Relaxed point defects in TcAl6 (Cmcm)

Each is one defect in a periodic cell, named by the atoms that it adds and removes. Nearby atoms may have rearranged, and its site needn't be the most stable one. Unless it was free, the lattice is the bulk crystal's, which may come from another functional.

One interstitial H atom (Al12HTc2), relaxed in r2SCAN with the lattice free:
15
Lattice="3.7746 -3.2746 -0.035 7.5653 0.0179 -0.0089 -0.0107 0.0828 9.0542" pbc="T T T"
Al 4.987 -3.235 -0.027
Al 6.111 0.001 -0.003
Al 3.648 -0.923 0.86
Tc 3.673 -3.041 2.197
Al 6.101 -1.944 2.151
Al 8.838 -1.929 2.282
Al 3.627 -0.899 3.547
Al 6.124 -0.254 4.397
Al 5.066 -3.178 4.478
Al 7.553 -2.377 5.424
H 2.959 -2.294 5.652
Tc 7.461 -0.146 6.733
Al 5.095 -1.296 6.819
Al 2.323 -1.162 7.001
Al 7.469 -2.255 8.146
